Relaxed surfaces of Hg3Hf3Os4Zr3 (I4mm)

Miller indices refer to the conventional cell with roughly a = 3.2 Å, c = 46.2 Å. A slab's termination, or an adsorbate's site, needn't be the most stable one. Unless it was free, the lattice is the bulk crystal's, which may come from another functional.

A (001) slab (3 Hf, 3 Hg, 4 Os and 3 Zr atoms), relaxed in r2SCAN with the first 7 atoms held:
13
Lattice="3.2097 0 0 0 3.2097 0 0 0 36.7645" pbc="T T F"
Hg 0 0 6.336
Zr 1.605 1.605 8.438
Os 0 0 10.099
Hf 1.605 1.605 11.75
Os 0 0 13.398
Zr 1.605 1.605 15.052
Hg 0 0 17.176
Hf 1.605 1.605 19.244
Os 0 0 20.841
Hf 1.605 1.605 22.522
Os 0 0 24.153
Zr 1.605 1.605 25.83
Hg 0 0 27.93

A (001) slab with H added as an adsorbate (1 H, 12 Hf, 12 Hg, 16 Os and 12 Zr atoms), relaxed in r2SCAN with the first 28 atoms held:
53
Lattice="6.4194 0 0 0 6.4194 0 0 0 36.7645" pbc="T T F"
Hg 0 0 6.341
Hg 3.21 0 6.341
Hg 0 3.21 6.341
Hg 3.21 3.21 6.341
Zr 1.605 1.605 8.438
Zr 4.815 1.605 8.438
Zr 1.605 4.815 8.438
Zr 4.815 4.815 8.438
Os 0 0 10.115
Os 3.21 0 10.115
Os 0 3.21 10.115
Os 3.21 3.21 10.115
Hf 1.605 1.605 11.744
Hf 4.815 1.605 11.744
Hf 1.605 4.815 11.744
Hf 4.815 4.815 11.744
Os 0 0 13.429
Os 3.21 0 13.429
Os 0 3.21 13.429
Os 3.21 3.21 13.429
Hf 1.605 1.605 15.024
Hf 4.815 1.605 15.024
Hf 1.605 4.815 15.024
Hf 4.815 4.815 15.024
Hg 0 0 17.089
Hg 3.21 0 17.089
Hg 0 3.21 17.089
Hg 3.21 3.21 17.089
Zr 1.605 1.605 19.223
Zr 4.815 1.605 19.223
Zr 1.604 4.815 19.218
Zr 4.816 4.815 19.218
Os 0 0.002 20.876
Os 3.21 0.003 20.877
Os 0 3.208 20.876
Os 3.21 3.207 20.877
Hf 1.608 1.605 22.532
Hf 4.811 1.605 22.532
Hf 1.609 4.815 22.511
Hf 4.81 4.815 22.511
Os 0 0.004 24.162
Os 0 3.206 24.162
Os 3.21 3.211 24.189
Os 3.21 6.418 24.189
Zr 1.6 4.815 25.781
Zr 4.819 4.815 25.781
Zr 1.547 1.605 25.893
Zr 4.873 1.605 25.893
Hg 3.21 3.216 27.934
Hg 3.21 6.413 27.934
Hg 0 3.245 28.083
Hg 0 6.384 28.083
H 0 4.815 29.243

A (001) slab with H added as an adsorbate (1 H, 12 Hf, 12 Hg, 16 Os and 12 Zr atoms), relaxed in r2SCAN with the first 28 atoms held:
53
Lattice="6.4194 0 0 0 6.4194 0 0 0 36.7645" pbc="T T F"
Hg 0 0 6.336
Hg 3.21 0 6.336
Hg 0 3.21 6.336
Hg 3.21 3.21 6.336
Zr 1.605 1.605 8.438
Zr 4.815 1.605 8.438
Zr 1.605 4.815 8.438
Zr 4.815 4.815 8.438
Os 0 0 10.099
Os 3.21 0 10.099
Os 0 3.21 10.099
Os 3.21 3.21 10.099
Hf 1.605 1.605 11.75
Hf 4.815 1.605 11.75
Hf 1.605 4.815 11.75
Hf 4.815 4.815 11.75
Os 0 0 13.398
Os 3.21 0 13.398
Os 0 3.21 13.398
Os 3.21 3.21 13.398
Zr 1.605 1.605 15.052
Zr 4.815 1.605 15.052
Zr 1.605 4.815 15.052
Zr 4.815 4.815 15.052
Hg 0 0 17.176
Hg 3.21 0 17.176
Hg 0 3.21 17.176
Hg 3.21 3.21 17.176
Hf 1.605 1.603 19.251
Hf 4.815 1.604 19.254
Hf 1.605 4.816 19.251
Hf 4.815 4.815 19.254
Os 3.211 0 20.846
Os 6.418 0 20.846
Os 3.212 3.21 20.847
Os 6.417 3.21 20.847
Hf 1.605 1.61 22.521
Hf 4.815 1.608 22.54
Hf 1.605 4.81 22.521
Hf 4.815 4.811 22.54
Os 3.214 0 24.148
Os 6.416 0 24.148
Os 0.001 3.21 24.175
Os 3.208 3.21 24.175
Zr 1.605 1.6 25.786
Zr 1.605 4.819 25.786
Zr 4.815 1.547 25.893
Zr 4.815 4.872 25.893
Hg 0.006 3.21 27.932
Hg 3.204 3.21 27.932
Hg 0.037 0 28.084
Hg 3.173 0 28.084
H 1.605 0 29.248

A (001) slab with H added as an adsorbate (1 H, 12 Hf, 12 Hg, 16 Os and 12 Zr atoms), relaxed in r2SCAN with the first 28 atoms held:
53
Lattice="6.4194 0 0 0 6.4194 0 0 0 36.7645" pbc="T T F"
Hg 0 0 6.336
Hg 3.21 0 6.336
Hg 0 3.21 6.336
Hg 3.21 3.21 6.336
Zr 1.605 1.605 8.438
Zr 4.815 1.605 8.438
Zr 1.605 4.815 8.438
Zr 4.815 4.815 8.438
Os 0 0 10.099
Os 3.21 0 10.099
Os 0 3.21 10.099
Os 3.21 3.21 10.099
Hf 1.605 1.605 11.75
Hf 4.815 1.605 11.75
Hf 1.605 4.815 11.75
Hf 4.815 4.815 11.75
Os 0 0 13.398
Os 3.21 0 13.398
Os 0 3.21 13.398
Os 3.21 3.21 13.398
Zr 1.605 1.605 15.052
Zr 4.815 1.605 15.052
Zr 1.605 4.815 15.052
Zr 4.815 4.815 15.052
Hg 0 0 17.176
Hg 3.21 0 17.176
Hg 0 3.21 17.176
Hg 3.21 3.21 17.176
Hf 1.603 1.603 19.261
Hf 4.816 1.603 19.261
Hf 1.603 4.816 19.261
Hf 4.816 4.816 19.261
Os 0 0 20.853
Os 3.21 0 20.855
Os 0 3.21 20.855
Os 3.21 3.21 20.853
Hf 1.61 1.61 22.542
Hf 4.81 1.61 22.542
Hf 1.61 4.81 22.542
Hf 4.81 4.81 22.542
Os 0 0 24.143
Os 3.21 0 24.177
Os 0 3.21 24.177
Os 3.21 3.21 24.19
Zr 1.574 1.574 25.855
Zr 4.846 1.574 25.855
Zr 1.574 4.846 25.855
Zr 4.846 4.846 25.855
Hg 3.21 0 27.99
Hg 0 3.21 27.99
Hg 3.21 3.21 27.953
Hg 0 0 28.296
H 0 0 30

A (001) slab (12 Hf, 12 Hg, 16 Os and 12 Zr atoms), relaxed in r2SCAN with the first 28 atoms held:
52
Lattice="6.4194 0 0 0 6.4194 0 0 0 36.7645" pbc="T T F"
Hg 0 0 6.336
Hg 3.21 0 6.336
Hg 0 3.21 6.336
Hg 3.21 3.21 6.336
Zr 1.605 1.605 8.438
Zr 4.815 1.605 8.438
Zr 1.605 4.815 8.438
Zr 4.815 4.815 8.438
Os 0 0 10.099
Os 3.21 0 10.099
Os 0 3.21 10.099
Os 3.21 3.21 10.099
Hf 1.605 1.605 11.75
Hf 4.815 1.605 11.75
Hf 1.605 4.815 11.75
Hf 4.815 4.815 11.75
Os 0 0 13.398
Os 3.21 0 13.398
Os 0 3.21 13.398
Os 3.21 3.21 13.398
Zr 1.605 1.605 15.052
Zr 4.815 1.605 15.052
Zr 1.605 4.815 15.052
Zr 4.815 4.815 15.052
Hg 0 0 17.176
Hg 3.21 0 17.176
Hg 0 3.21 17.176
Hg 3.21 3.21 17.176
Hf 1.605 1.605 19.257
Hf 4.814 1.605 19.257
Hf 1.605 4.814 19.257
Hf 4.814 4.814 19.257
Os 0 0 20.852
Os 3.21 0 20.851
Os 0 3.21 20.851
Os 3.21 3.21 20.852
Hf 1.606 1.606 22.536
Hf 4.814 1.606 22.536
Hf 1.606 4.814 22.536
Hf 4.814 4.814 22.536
Os 0 0 24.165
Os 3.21 0 24.163
Os 0 3.21 24.163
Os 3.21 3.21 24.166
Zr 1.604 1.604 25.843
Zr 4.815 1.604 25.843
Zr 1.604 4.815 25.843
Zr 4.815 4.815 25.843
Hg 3.21 0 27.946
Hg 0 3.21 27.946
Hg 3.21 3.21 27.947
Hg 0 0 27.956
